Relaxed structures: Fm-3m SrO(100) on I41/a CaMoO4(001)

2 cells of SrO(100) on 1 of CaMoO4(001), with [010] along [100]; the film is strained by +1.2% and +1.2% in the plane and −0.4% along its normal. The learned potential PET-MAD placed the film on the substrate, for up to three pairs of terminations. DFT then relaxed up to 6 Å on each side of the interface, with the rest of the substrate held and the rest of the film rigid, and the same atoms of each slab alone.

The interface (7 Ca, 7 Mo, 42 O and 14 Sr atoms), relaxed in r2SCAN+rVV10:
70
Lattice="5.2092 0 0 0 5.2092 0 0 0 50.4" pbc="T T F"
O 4.327 1.164 6.793
O 0.876 4.057 6.791
Mo 5.205 0.004 7.766
Ca 2.602 2.605 7.82
O 1.283 0.893 8.67
O 3.923 4.317 8.669
O 3.955 1.758 9.605
O 1.255 3.451 9.608
Ca 2.603 0 10.543
Mo 0 2.604 10.548
O 0.802 1.357 11.52
O 4.406 3.852 11.519
O 3.404 1.343 12.429
O 1.805 3.866 12.429
Ca 0 0 13.397
Mo 2.605 2.605 13.397
O 1.343 1.805 14.365
O 3.866 3.404 14.365
O 3.866 0.799 15.255
O 1.343 4.41 15.255
Mo 2.605 0 16.223
Ca 0 2.605 16.223
O 1.805 1.262 17.191
O 3.404 3.947 17.191
O 4.41 1.262 18.081
O 0.799 3.947 18.081
Mo 0 0 19.049
Ca 2.605 2.605 19.049
O 1.262 0.799 20.017
O 3.947 4.41 20.017
O 3.965 1.807 20.923
O 1.246 3.405 20.934
Ca 2.6 0.004 21.896
Mo 5.203 2.609 21.908
O 4.369 3.875 22.846
O 0.847 1.362 22.857
O 3.502 1.351 23.723
O 1.719 3.894 23.787
Ca 5.2 0.024 24.685
Mo 2.62 2.607 24.661
O 1.489 1.679 25.633
O 3.812 3.471 25.62
Sr 1.521 1.134 28.209
O 4.142 1.07 28.2
Sr 4.112 3.712 28.209
O 1.484 3.783 28.256
O 1.516 1.139 30.727
Sr 4.119 1.119 30.735
Sr 1.508 3.736 30.742
O 4.108 3.718 30.73
Sr 1.51 1.127 33.293
O 4.114 1.127 33.293
O 1.51 3.731 33.293
Sr 4.114 3.731 33.293
O 1.51 1.127 35.858
Sr 4.114 1.127 35.858
Sr 1.51 3.731 35.858
O 4.114 3.731 35.858
Sr 1.51 1.127 38.423
O 4.114 1.127 38.423
O 1.51 3.731 38.423
Sr 4.114 3.731 38.423
O 1.507 1.124 40.99
Sr 4.116 1.128 40.989
Sr 1.511 3.732 40.989
O 4.111 3.729 40.99
Sr 1.508 1.124 43.519
O 4.113 1.117 43.456
O 1.508 3.722 43.456
Sr 4.113 3.729 43.519

The strained slab of Fm-3m SrO(100) alone (14 O and 14 Sr atoms), relaxed in r2SCAN+rVV10:
28
Lattice="5.2092 0 0 0 5.2092 0 0 0 28.8" pbc="T T F"
Sr 1.503 1.143 6.751
O 4.107 1.139 6.806
O 1.503 3.744 6.806
Sr 4.107 3.747 6.751
O 1.503 1.142 9.254
Sr 4.108 1.143 9.28
Sr 1.503 3.748 9.28
O 4.107 3.747 9.254
Sr 1.504 1.144 11.835
O 4.108 1.144 11.835
O 1.504 3.748 11.835
Sr 4.108 3.748 11.835
O 1.504 1.144 14.4
Sr 4.108 1.144 14.4
Sr 1.504 3.748 14.4
O 4.108 3.748 14.4
Sr 1.504 1.144 16.965
O 4.108 1.144 16.965
O 1.504 3.748 16.965
Sr 4.108 3.748 16.965
O 1.501 1.141 19.532
Sr 4.11 1.145 19.531
Sr 1.505 3.749 19.531
O 4.105 3.746 19.532
O 4.107 1.135 21.998
O 1.502 3.739 21.998
Sr 1.502 1.141 22.061
Sr 4.107 3.746 22.061
